Relaxed point defects in SSeMg2 (R-3m)

Each is one defect in a periodic cell, named by the atoms that it adds and removes. Nearby atoms may have rearranged, and its site needn't be the most stable one. Unless it was free, the lattice is the bulk crystal's, which may come from another functional.

Mg in place of one Se atom (Mg25S12Se11, charge -1, atomic moments summing to 0.3 μB), relaxed in r2SCAN+rVV10:
48
Lattice="-7.528 2.1731 -6.1487 -1.882 -7.606 -6.1487 -9.41 1.0866 6.1487" pbc="T T T"
Se -9.435 -3.219 -9.239
Mg -9.397 -5.425 -7.694
Mg -5.582 -5.429 -7.69
Mg -11.363 -2.171 -7.7
Mg -7.493 -2.124 -7.689
S -11.376 -4.301 -6.334
S -7.48 -4.319 -6.326
S -9.417 -1.095 -6.179
S -14.973 -4.396 -5.987
S -7.571 2.144 -6.003
Mg -7.602 -6.544 -4.889
Mg -9.466 -3.317 -4.883
Mg -5.678 -3.281 -4.734
Mg -11.312 -0.014 -4.655
Mg -3.825 -6.525 -4.636
Mg -16.951 -3.27 -4.628
Mg -13.108 -3.288 -4.631
Mg -7.562 -0.052 -4.636
Mg -9.382 -5.425 -3.092
Se -5.788 -5.419 -3.135
Se -7.584 -2.3 -3.138
Se -15.025 -2.157 -3.106
Se -11.292 -2.173 -3.087
Se -3.764 -2.176 -3.088
Se -5.621 1.043 -3.086
Se -13.173 1.082 -3.088
Se -9.441 1.068 -3.069
Se -13.037 -5.451 -3.039
Mg -5.677 -1.154 -1.552
Mg -9.422 -1.158 -1.542
Mg -13.151 -1.076 -1.517
Mg -11.359 2.196 -1.542
Mg -1.849 -1.071 -1.442
Mg -11.206 -4.336 -1.303
Mg -15.005 2.235 -1.298
Mg -7.602 -4.388 -1.243
S -7.529 -0.097 -0.189
S -13.163 -3.263 0.003
S -5.653 -3.266 -0.016
S -15.049 0.006 0.004
S -11.279 0.005 -0.009
S -3.771 -0.004 -0.032
S -9.41 -3.167 0.162
Mg -9.327 1.132 1.238
Mg -11.262 -2.11 1.521
Mg -7.517 -2.104 1.516
Mg -13.103 1.078 1.522
Se -9.356 -0.967 3.111

Se in place of one Mg atom (Mg49S25Se26, charge +2), relaxed in r2SCAN+rVV10:
100
Lattice="-9.41 -5.4328 6.1487 0 10.8657 6.1487 -9.41 5.4328 -6.1487" pbc="T T T"
S -9.41 5.432 -6.108
Se -11.232 4.379 -3.002
Se -7.588 4.381 -3.001
Se -9.408 7.538 -3.003
Se -9.411 5.435 -1.688
Mg -15.051 2.176 -1.491
Mg -3.769 2.177 -1.493
Mg -9.409 11.945 -1.492
Mg -11.29 2.11 -1.426
Mg -7.529 2.111 -1.427
Mg -13.227 5.463 -1.427
Mg -5.591 5.462 -1.427
Mg -11.345 8.723 -1.427
Mg -7.473 8.725 -1.426
S -9.409 3.236 -0.002
S -13.182 3.254 -0.013
S -5.637 3.253 -0.012
S -11.309 6.53 -0.005
S -7.509 6.529 -0.007
S -9.41 9.788 -0.012
Mg -16.883 1.117 1.401
Mg -1.936 1.117 1.402
Mg -9.409 14.062 1.402
Mg -9.409 1.037 1.499
Mg -13.175 1.096 1.48
Mg -5.646 1.094 1.48
Mg -15.047 4.339 1.48
Mg -11.296 4.342 1.463
Mg -7.523 4.343 1.464
Mg -3.771 4.341 1.479
Mg -13.216 7.63 1.498
Mg -9.409 7.61 1.465
Mg -5.604 7.629 1.498
Mg -11.284 10.86 1.48
Mg -7.535 10.861 1.48
Se -9.41 5.432 3.043
Se -13.223 -1.095 3.052
Se -9.41 -1.098 3.081
Se -5.595 -1.096 3.054
Se -15.073 2.162 3.076
Se -11.29 2.174 3.052
Se -7.529 2.175 3.052
Se -3.747 2.163 3.076
Se -16.968 5.395 3.055
Se -13.172 5.432 3.051
Se -5.646 5.431 3.052
Se -1.851 5.395 3.057
Se -15.065 8.698 3.08
Se -11.291 8.689 3.052
Se -7.528 8.691 3.053
Se -3.754 8.698 3.079
Se -13.156 12 3.055
Se -9.409 11.969 3.076
Se -5.664 11.997 3.055
Mg -11.303 0.018 4.638
Mg -7.516 0.018 4.638
Mg -9.41 3.287 4.641
Mg -15.044 6.499 4.639
Mg -11.267 6.504 4.641
Mg -7.552 6.504 4.641
Mg -3.775 6.5 4.64
Mg -13.15 9.779 4.638
Mg -5.668 9.779 4.639
Mg -9.409 -3.269 4.66
Mg -13.16 3.266 4.658
Mg -5.66 3.265 4.66
Mg -16.945 9.784 4.661
Mg -9.41 9.763 4.659
Mg -1.874 9.783 4.661
S -9.409 1.136 6.101
S -11.288 4.347 6.137
S -7.533 4.349 6.137
S -3.779 4.361 6.149
S -13.13 7.581 6.1
S -9.409 7.599 6.136
S -5.69 7.579 6.101
S -7.523 10.843 6.148
S -11.271 -2.164 6.155
S -7.549 -2.162 6.155
S -13.152 1.093 6.15
S -5.666 1.091 6.151
S -15.038 4.361 6.15
S -16.918 7.618 6.154
S -1.9 7.617 6.155
S -15.056 10.841 6.154
S -11.297 10.843 6.15
S -3.762 10.843 6.154
Mg -9.41 -0.926 7.484
Mg -14.916 8.61 7.483
Mg -3.903 8.611 7.481
Mg -11.283 2.193 7.617
Mg -7.536 2.194 7.616
Mg -13.151 5.429 7.616
Mg -9.41 5.432 7.613
Mg -5.667 5.427 7.616
Mg -11.276 8.675 7.616
Mg -7.543 8.676 7.616
Se -9.409 3.257 9.226
Se -11.293 6.521 9.226
Se -7.524 6.52 9.224

One Se vacancy (Mg50S25Se24, charge +2), relaxed in r2SCAN+rVV10:
99
Lattice="-9.41 -5.4328 6.1487 0 10.8657 6.1487 -9.41 5.4328 -6.1487" pbc="T T T"
Se -11.287 4.35 -3.052
Se -7.534 4.35 -3.051
Se -9.41 7.601 -3.051
Mg -15.094 2.152 -1.497
Mg -11.294 2.157 -1.499
Mg -7.526 2.157 -1.498
Mg -3.726 2.152 -1.497
Mg -13.19 5.441 -1.499
Mg -9.41 5.434 -1.473
Mg -5.631 5.441 -1.498
Mg -11.306 8.703 -1.498
Mg -7.515 8.704 -1.498
Mg -9.41 11.997 -1.497
S -15.066 0.001 0
S -11.294 0.001 0
S -7.527 0.001 0.001
S -3.754 0.001 0
S 0 0.001 0.001
S -13.226 3.23 -0.041
S -5.595 3.23 -0.04
S -1.877 3.252 0
S -3.764 6.519 0
S -9.41 9.84 -0.041
S -5.647 9.781 0.001
S -7.533 13.049 0
S -9.41 3.305 0.064
S -11.254 6.498 0.064
S -7.567 6.498 0.064
Mg -11.457 4.252 1.325
Mg -7.364 4.252 1.326
Mg -9.411 7.797 1.326
Mg -16.943 1.085 1.474
Mg -13.188 1.073 1.473
Mg -9.41 1.076 1.478
Mg -5.633 1.072 1.473
Mg -1.878 1.085 1.473
Mg -15.076 4.343 1.473
Mg -3.745 4.344 1.473
Mg -13.184 7.613 1.478
Mg -5.636 7.613 1.478
Mg -11.298 10.886 1.473
Mg -7.522 10.885 1.473
Mg -9.41 14.131 1.473
Se -13.165 -1.07 3.075
Se -9.41 -1.081 3.071
Se -5.656 -1.069 3.075
Se -15.052 2.176 3.078
Se -3.769 2.177 3.077
Se -11.244 2.258 3.075
Se -7.577 2.259 3.075
Se -16.92 5.434 3.075
Se -13.076 5.433 3.075
Se -5.744 5.434 3.075
Se -1.9 5.434 3.075
Se -11.243 8.609 3.075
Se -7.577 8.609 3.075
Se -15.051 8.691 3.072
Se -3.769 8.691 3.071
Se -13.165 11.937 3.074
Se -9.41 11.948 3.078
Se -5.655 11.937 3.075
Mg -9.41 -3.264 4.676
Mg -11.299 -0.018 4.677
Mg -7.522 -0.018 4.677
Mg -13.184 3.255 4.671
Mg -5.636 3.255 4.671
Mg -15.076 6.524 4.676
Mg -3.745 6.524 4.676
Mg -16.943 9.782 4.676
Mg -13.188 9.795 4.677
Mg -9.41 9.791 4.671
Mg -5.633 9.795 4.677
Mg -1.878 9.783 4.676
Mg -9.41 3.071 4.824
Mg -11.457 6.615 4.824
Mg -7.364 6.615 4.824
S -7.533 -2.181 6.149
S -5.647 1.087 6.149
S -3.764 4.348 6.15
S -11.254 4.369 6.085
S -7.566 4.369 6.086
S -9.41 7.562 6.085
S -1.878 7.616 6.149
S -9.41 1.028 6.19
S -13.226 7.637 6.19
S -5.594 7.637 6.191
Mg -9.41 -1.13 7.646
Mg -11.306 2.164 7.647
Mg -7.514 2.164 7.648
Mg -13.19 5.427 7.648
Mg -9.41 5.434 7.623
Mg -5.631 5.426 7.648
Mg -15.095 8.715 7.647
Mg -11.295 8.711 7.648
Mg -7.526 8.711 7.648
Mg -3.726 8.715 7.647
Se -9.41 3.267 9.201
Se -11.287 6.517 9.201
Se -7.534 6.517 9.201

One S vacancy (Mg50S24Se25, charge +2), relaxed in r2SCAN+rVV10:
99
Lattice="-9.41 -5.4328 6.1487 0 10.8657 6.1487 -9.41 5.4328 -6.1487" pbc="T T T"
Se -11.251 4.369 -3.175
Se -7.567 4.369 -3.172
Se -9.41 7.558 -3.174
Mg -15.043 2.181 -1.48
Mg -11.301 2.17 -1.48
Mg -7.518 2.17 -1.479
Mg -3.777 2.18 -1.481
Mg -13.18 5.425 -1.479
Mg -9.41 5.432 -1.498
Mg -5.639 5.425 -1.478
Mg -11.289 8.702 -1.478
Mg -7.531 8.702 -1.478
Mg -9.41 11.937 -1.481
S -15.107 0 0.001
S -11.303 0 0
S -7.517 -0.001 0
S -1.855 3.214 0
S -13.167 3.263 -0.014
S -9.41 3.27 -0.037
S -5.651 3.263 -0.014
S -11.282 6.513 -0.037
S -7.538 6.514 -0.037
S -3.759 6.51 -0.001
S -9.41 9.772 -0.014
S -5.651 9.788 0
S -7.554 13.084 0
Mg -9.41 1.147 1.442
Mg -13.121 7.575 1.442
Mg -5.699 7.575 1.442
Mg -13.135 1.091 1.482
Mg -5.685 1.09 1.483
Mg -7.535 4.35 1.478
Mg -15.033 4.377 1.482
Mg -11.285 4.35 1.478
Mg -3.788 4.378 1.483
Mg -9.41 7.598 1.478
Mg -11.308 10.83 1.483
Mg -7.512 10.828 1.483
Mg -16.718 1.213 1.616
Mg -2.101 1.214 1.614
Mg -9.409 13.871 1.615
Se -9.41 -0.995 3.019
Se -14.978 8.646 3.019
Se -3.842 8.646 3.018
Se -13.172 -1.085 3.074
Se -5.647 -1.086 3.075
Se -14.977 2.219 3.131
Se -11.282 2.189 3.074
Se -7.537 2.189 3.074
Se -3.842 2.219 3.129
Se -16.935 5.433 3.074
Se -13.155 5.433 3.074
Se -9.41 5.432 3.074
Se -5.665 5.432 3.075
Se -1.885 5.432 3.074
Se -11.283 8.676 3.074
Se -7.537 8.676 3.075
Se -9.409 11.86 3.129
Se -5.647 11.95 3.074
Se -13.173 11.951 3.074
Mg -9.411 -3.006 4.533
Mg -16.718 9.651 4.534
Mg -2.101 9.652 4.533
Mg -11.308 0.037 4.665
Mg -7.511 0.035 4.666
Mg -13.121 3.29 4.706
Mg -9.41 3.267 4.67
Mg -5.698 3.289 4.706
Mg -15.032 6.487 4.666
Mg -11.285 6.515 4.67
Mg -7.535 6.515 4.67
Mg -3.787 6.488 4.666
Mg -9.41 9.718 4.706
Mg -13.135 9.775 4.665
Mg -5.684 9.774 4.666
S -7.554 -2.219 6.149
S -5.651 1.077 6.148
S -3.759 4.355 6.149
S -1.856 7.65 6.148
S -3.712 10.865 6.147
S -9.41 1.093 6.162
S -11.282 4.351 6.185
S -7.538 4.352 6.185
S -13.168 7.602 6.162
S -9.41 7.595 6.185
S -5.652 7.602 6.162
Mg -9.41 -1.072 7.629
Mg -11.289 2.162 7.627
Mg -7.53 2.163 7.627
Mg -13.181 5.44 7.627
Mg -9.41 5.433 7.647
Mg -5.639 5.439 7.628
Mg -15.043 8.685 7.629
Mg -11.301 8.695 7.627
Mg -7.518 8.694 7.628
Mg -3.777 8.684 7.628
Se -9.41 3.306 9.323
Se -11.252 6.496 9.32
Se -7.568 6.496 9.323

One Mg vacancy (Mg49S25Se25, charge -2), relaxed in r2SCAN+rVV10:
99
Lattice="-9.41 -5.4328 6.1487 0 10.8657 6.1487 -9.41 5.4328 -6.1487" pbc="T T T"
Se -11.325 4.326 -3.122
Se -7.498 4.326 -3.122
Se -9.412 7.639 -3.122
Mg -15.048 2.176 -1.482
Mg -11.243 2.248 -1.485
Mg -7.582 2.248 -1.486
Mg -3.776 2.176 -1.482
Mg -13.084 5.436 -1.485
Mg -5.74 5.436 -1.486
Mg -11.253 8.607 -1.486
Mg -7.571 8.607 -1.486
Mg -9.412 11.938 -1.482
S -13.177 3.257 -0.001
S -5.647 3.257 0
S -1.897 3.253 -0.019
S -9.412 9.777 0
S -7.54 13.027 -0.019
S -9.412 3.149 0.059
S -11.388 6.57 0.059
S -7.437 6.57 0.058
Mg -11.243 4.373 1.395
Mg -7.581 4.373 1.394
Mg -9.412 7.544 1.393
Mg -16.975 1.063 1.534
Mg -13.169 1.084 1.472
Mg -9.412 1.098 1.477
Mg -5.655 1.083 1.472
Mg -1.848 1.064 1.535
Mg -15.055 4.349 1.473
Mg -3.769 4.349 1.472
Mg -13.163 7.596 1.477
Mg -5.661 7.596 1.477
Mg -11.298 10.857 1.472
Mg -7.526 10.858 1.472
Mg -9.412 14.164 1.535
Se -13.172 -1.081 3.079
Se -9.412 -1.086 3.07
Se -5.652 -1.081 3.079
Se -15.045 2.177 3.062
Se -11.304 2.181 3.088
Se -7.52 2.181 3.087
Se -3.779 2.177 3.062
Se -16.931 5.428 3.079
Se -13.172 5.416 3.088
Se -9.412 5.43 3.083
Se -5.651 5.416 3.088
Se -1.893 5.429 3.079
Se -15.055 8.688 3.07
Se -11.28 8.694 3.087
Se -7.544 8.695 3.088
Se -3.769 8.688 3.07
Se -13.17 11.942 3.079
Se -9.412 11.935 3.061
Se -5.654 11.942 3.079
Mg -9.412 -3.257 4.677
Mg -11.304 0.001 4.67
Mg -7.52 0.002 4.67
Mg -9.412 3.248 4.662
Mg -13.183 3.253 4.675
Mg -5.642 3.253 4.675
Mg -15.06 6.506 4.67
Mg -11.302 6.522 4.662
Mg -7.522 6.521 4.661
Mg -3.764 6.506 4.67
Mg -16.935 9.774 4.676
Mg -13.167 9.783 4.67
Mg -9.412 9.784 4.674
Mg -5.656 9.783 4.67
Mg -1.889 9.774 4.676
S -7.517 -2.18 6.13
S -13.16 1.082 6.148
S -5.663 1.081 6.148
S -15.052 4.358 6.148
S -3.772 4.358 6.147
S -1.874 7.594 6.13
S -15.054 10.876 6.13
S -11.304 10.851 6.148
S -7.52 10.851 6.147
S -3.769 10.876 6.13
S -9.412 1.074 6.154
S -11.29 4.346 6.153
S -7.534 4.346 6.153
S -13.184 7.608 6.154
S -9.412 7.599 6.153
S -5.64 7.608 6.155
Mg -9.412 -1.128 7.647
Mg -11.298 2.155 7.625
Mg -7.525 2.155 7.625
Mg -13.191 5.434 7.625
Mg -9.412 5.43 7.623
Mg -5.632 5.434 7.625
Mg -15.092 8.709 7.648
Mg -11.305 8.701 7.625
Mg -7.519 8.701 7.625
Mg -3.732 8.709 7.648
Se -9.411 3.256 9.215
Se -11.294 6.517 9.214
Se -7.529 6.517 9.214
S -9.412 5.43 12.268
